Relaxed point defects in Zn2SnSiP4 (I-4)

Each is one defect in a periodic cell, named by the atoms that it adds and removes. Nearby atoms may have rearranged, and its site needn't be the most stable one. Unless it was free, the lattice is the bulk crystal's, which may come from another functional.

One interstitial Cu atom (CuP24Si6Sn6Zn12, charge -1), loosely relaxed in r2SCAN:
49
Lattice="2.756 -8.2679 -5.4499 2.756 8.2679 -5.4499 8.2679 -2.756 5.4499" pbc="T T T"
Si 8.235 -0.051 -8.176
Zn 5.486 2.708 -8.202
Zn 5.554 -2.868 -8.115
P 4.01 -1.441 -6.928
P 9.527 -1.422 -6.93
P 6.968 1.33 -6.91
P 3.995 4.093 -6.943
P 7.084 -4.234 -6.844
Sn 11.007 -0.024 -5.461
Sn 5.492 5.465 -5.479
Sn 5.493 -5.564 -5.438
Zn 8.202 -2.631 -5.449
Sn 5.438 -0.029 -5.439
Zn 8.196 2.707 -5.426
P 4.037 1.477 -4.059
P 6.867 -7.073 -3.994
P 4.121 -4.05 -4.005
P 6.855 -1.467 -3.966
P 12.386 -1.545 -4.041
P 9.63 1.467 -4.021
P 6.827 3.958 -4.002
P 4.109 6.933 -3.994
P 9.291 -3.826 -3.74
Zn 2.738 -0.046 -2.765
Si 5.474 2.629 -2.758
Zn 8.247 5.447 -2.775
Si 5.493 -2.786 -2.716
Si 11.006 -2.805 -2.739
Zn 8.276 0.033 -2.663
Zn 8.162 -5.591 -2.642
P 9.813 4.137 -1.58
P 9.766 -6.931 -1.467
P 4.233 -1.394 -1.464
P 9.756 -1.392 -1.459
P 6.686 -4.178 -1.394
P 1.273 1.314 -1.445
P 6.777 1.429 -1.438
Cu 6.482 3.224 -0.159
Zn 10.984 -0.02 -0.053
Zn 11.032 -5.547 -0.022
Sn 8.25 -2.776 -0.011
Zn 0.022 -0.041 -0.037
Zn 5.531 0.003 -0.049
Sn 8.931 3.345 0.697
P 9.662 -4.293 1.396
P 6.853 -1.291 1.44
P 9.709 1.098 1.529
Si 8.27 -5.522 2.677
Si 8.267 -0.074 2.732

One interstitial Cu atom (CuP64Si16Sn16Zn32, charge +1), relaxed in r2SCAN:
129
Lattice="0 -11.0239 -10.8998 -11.0239 0 -10.8998 11.0239 0 -10.8998" pbc="T T T"
P 1.503 -9.635 -28.705
Sn 0.05 -10.985 -27.188
Zn 2.756 -8.267 -27.245
P -1.393 -9.512 -25.783
P 4.122 -9.529 -25.793
P 1.388 -7.006 -25.795
Zn 2.761 -11.019 -24.508
Si 0.001 -8.256 -24.518
Si 5.511 -8.28 -24.518
Zn 2.751 -5.518 -24.508
P -4.254 -9.656 -23.26
P 1.257 -9.647 -23.25
P 4.255 -6.89 -23.25
P 1.264 -4.124 -23.255
P 6.777 -9.657 -23.245
P -1.266 -6.879 -23.246
Zn -5.511 -11.023 -21.803
Zn 5.472 -11.011 -21.827
Sn -2.753 -8.284 -21.803
Sn 2.755 -8.268 -21.794
Zn 0.044 -5.527 -21.83
P -6.887 -9.771 -20.35
P 9.675 -9.729 -20.364
P -4.167 -6.806 -20.363
P -1.403 -4.282 -20.358
P 1.358 -1.251 -20.355
P -1.365 -9.775 -20.348
P 4.148 -9.765 -20.343
P 1.363 -6.772 -20.341
P 6.875 -6.76 -20.346
P 4.144 -4.251 -20.349
Si 8.284 -10.938 -19.075
Zn -5.523 -8.287 -19.063
Zn 0.008 -8.288 -19.071
Zn -11.015 -8.249 -19.063
Zn 5.501 -8.248 -19.071
Si -2.775 -5.596 -19.077
Si 2.752 -5.504 -19.083
Zn -5.538 -2.781 -19.054
Cu -2.744 -2.762 -19.13
Zn 5.512 -2.755 -19.069
Zn 0.024 -2.73 -19.054
P -4.022 -9.651 -17.804
P 1.505 -9.653 -17.805
P 6.996 -9.606 -17.796
P -7.015 -6.9 -17.805
P -1.487 -6.93 -17.797
P 4.006 -6.883 -17.804
P 9.532 -6.885 -17.804
P -4.03 -4.221 -17.772
P 1.482 -4.132 -17.803
P 7.008 -4.129 -17.807
P 4.01 -1.384 -17.806
P -1.485 -1.288 -17.769
Zn -2.768 -8.283 -16.353
Zn 2.755 -8.267 -16.359
Zn 8.279 -8.253 -16.353
Sn 5.512 -5.51 -16.35
Zn 2.753 -2.759 -16.364
Sn 5.515 -11.012 -16.346
Sn -5.564 -5.548 -16.289
Sn -0.008 -5.522 -16.347
Zn -2.757 -2.756 -16.332
Sn 5.505 -0.004 -16.346
P -1.391 -9.527 -14.9
P 4.12 -9.521 -14.901
P -4.121 -7.024 -14.885
P 1.389 -7.013 -14.903
P 6.901 -7.009 -14.902
P -6.922 -4.001 -14.882
P -1.387 -4.016 -14.901
P 4.112 -4.018 -14.906
P 9.634 -4.011 -14.903
P -4.128 -1.496 -14.902
P 1.409 -1.51 -14.883
P 6.9 -1.5 -14.904
Zn -2.762 -11.019 -13.633
Zn 2.757 -11.02 -13.622
Si -0.005 -8.265 -13.634
Si 5.515 -8.27 -13.633
Zn -2.76 -5.508 -13.618
Zn 2.752 -5.516 -13.623
Zn 8.272 -5.517 -13.633
Si -5.514 -2.752 -13.623
Si 0.001 -2.759 -13.624
Si 5.499 -2.754 -13.65
Zn -2.754 -0.005 -13.618
P 1.26 -9.643 -12.362
P -1.259 -6.88 -12.36
P 4.249 -6.893 -12.363
P 6.742 -4.161 -12.385
P -4.255 -4.135 -12.356
P 1.258 -4.145 -12.355
P -6.771 -1.367 -12.355
P -1.259 -1.377 -12.356
P 4.248 -1.388 -12.353
P 9.793 -1.352 -12.385
Sn 8.267 -2.756 -11.016
Zn 0.006 -11.008 -10.909
Sn 2.754 -8.267 -10.898
Sn -2.762 -8.249 -10.902
Zn -5.514 -5.508 -10.906
Zn -0.002 -5.513 -10.903
Zn 5.503 -5.528 -10.91
Sn -2.757 -2.755 -10.897
Sn 2.749 -2.762 -10.895
Sn -8.264 -2.747 -10.895
Zn 0 -0.004 -10.906
P -1.365 -4.252 -9.452
P 4.151 -4.261 -9.457
P 6.915 -1.235 -9.452
P 1.372 -6.765 -9.449
P -4.149 -1.259 -9.45
P 1.365 -1.26 -9.448
Si -2.754 -5.506 -8.181
Si 2.757 -5.51 -8.178
Zn -0.002 -2.757 -8.17
Si -8.271 -0.002 -8.178
Si -2.759 -0.005 -8.181
Si 2.759 -0.007 -8.183
P 1.5 -4.129 -6.907
P -1.497 -1.383 -6.907
P 4.028 -1.38 -6.902
Zn -2.757 -2.756 -5.461
Zn 2.757 -2.753 -5.464
Sn -0.003 0.001 -5.451
Sn 0.004 -5.506 -5.447
P 1.398 -1.493 -4.008
Si 0.012 -2.757 -2.75

One interstitial Cu atom (CuP64Si16Sn16Zn32, atomic moments summing to 0.5 μB), relaxed in r2SCAN:
129
Lattice="0 -11.0239 -10.8998 -11.0239 0 -10.8998 11.0239 0 -10.8998" pbc="T T T"
P 1.524 -9.62 -28.708
Sn -5.504 -11.022 -27.244
Sn 0.04 -10.991 -27.223
Zn -2.74 -8.263 -27.243
Zn 2.758 -8.269 -27.236
P -1.384 -9.515 -25.776
P 4.124 -9.53 -25.785
P 1.391 -7.01 -25.787
Si -0.004 -8.264 -24.519
Si 5.521 -8.279 -24.518
Zn 2.762 -5.518 -24.511
P -4.249 -9.652 -23.26
P -1.262 -6.879 -23.252
P 1.271 -4.125 -23.263
P 6.777 -9.665 -23.249
P 1.258 -9.648 -23.249
P 4.257 -6.895 -23.249
Zn 5.476 -11.019 -21.842
Sn -2.754 -8.274 -21.799
Sn 2.756 -8.27 -21.79
Zn -5.515 -5.525 -21.804
Zn 0.041 -5.524 -21.845
P -6.878 -9.773 -20.357
P -1.374 -4.3 -20.368
P -1.365 -9.772 -20.348
P 4.153 -9.772 -20.345
P 9.667 -9.75 -20.35
P -4.155 -6.79 -20.349
P 1.36 -6.769 -20.344
P 6.878 -6.767 -20.347
P 4.145 -4.254 -20.349
P 1.362 -1.253 -20.347
Cu -2.744 -2.762 -19.202
Si -8.265 -11.018 -19.078
Si 8.267 -10.97 -19.068
Zn -11.012 -8.26 -19.066
Zn -5.523 -8.281 -19.067
Zn 0.006 -8.281 -19.068
Zn 5.507 -8.26 -19.069
Si -2.754 -5.57 -19.07
Si -8.268 -5.524 -19.079
Si 2.75 -5.507 -19.083
Zn -5.533 -2.769 -19.062
Zn 5.513 -2.756 -19.069
Zn 0.021 -2.749 -19.062
P 1.507 -9.652 -17.809
P -4.019 -9.647 -17.805
P 7.003 -9.612 -17.788
P -7.032 -6.919 -17.808
P -1.491 -6.93 -17.789
P 4.007 -6.889 -17.809
P 9.533 -6.893 -17.804
P -4.002 -4.174 -17.788
P 1.489 -4.133 -17.801
P 7.011 -4.133 -17.808
P 4.01 -1.384 -17.807
P -1.508 -1.339 -17.783
Zn 2.757 -8.27 -16.359
Sn 5.511 -5.513 -16.352
Zn -8.257 -2.767 -16.36
Zn 2.747 -2.753 -16.36
Zn -2.77 -8.279 -16.343
Sn -11.015 -5.514 -16.348
Sn -5.545 -5.547 -16.324
Sn -0.009 -5.518 -16.345
Zn -2.754 -2.76 -16.326
Sn 5.503 0 -16.349
P -1.388 -9.528 -14.903
P 4.124 -9.526 -14.902
P -4.125 -7.027 -14.876
P 1.39 -7.014 -14.904
P 6.902 -7.013 -14.904
P -6.912 -4.016 -14.883
P -1.385 -4.017 -14.889
P 4.109 -4.018 -14.912
P 9.64 -4.014 -14.906
P -4.124 -1.501 -14.891
P 1.404 -1.503 -14.882
P 6.897 -1.501 -14.907
Si 5.498 -2.76 -13.654
Zn -2.758 -11.021 -13.636
Si -0.002 -8.269 -13.635
Si 5.516 -8.271 -13.634
Zn -2.76 -5.517 -13.619
Zn 2.754 -5.516 -13.624
Zn 8.272 -5.519 -13.637
Si -5.517 -2.762 -13.627
Si 0.008 -2.756 -13.626
Zn -8.265 0 -13.623
Zn -2.75 -0.002 -13.62
Zn 2.755 0.001 -13.611
P 1.26 -9.649 -12.36
P -1.26 -6.889 -12.36
P 4.254 -6.891 -12.363
P 6.739 -4.166 -12.396
P -4.254 -4.141 -12.356
P 1.257 -4.147 -12.356
P -6.767 -1.371 -12.357
P -1.256 -1.378 -12.356
P 4.244 -1.393 -12.362
P 9.801 -1.35 -12.398
Sn 8.27 -2.756 -11.028
Zn 0.004 -11.015 -10.904
Sn -2.759 -8.264 -10.899
Sn 2.757 -8.269 -10.9
Zn -5.512 -5.512 -10.905
Zn -0.002 -5.518 -10.91
Sn -2.756 -2.758 -10.898
Sn 2.751 -2.767 -10.895
Sn -8.263 -2.747 -10.895
Zn -5.508 0.001 -10.91
Zn 0.001 -0.005 -10.906
P 1.366 -6.767 -9.456
P -1.363 -4.258 -9.452
P -4.148 -1.258 -9.451
P 6.889 -1.22 -9.463
P 4.151 -4.263 -9.449
P 1.369 -1.262 -9.448
Si -2.751 -5.512 -8.181
Zn 0.002 -2.761 -8.17
Si -2.758 -0.004 -8.181
Si 2.764 -0.01 -8.182
P 1.504 -4.135 -6.908
P -1.496 -1.384 -6.908
P 4.024 -1.385 -6.9
Zn -2.755 -2.757 -5.46
Sn 0.003 -0.002 -5.452
P 1.406 -1.499 -4.014
Si 0.017 -2.756 -2.755
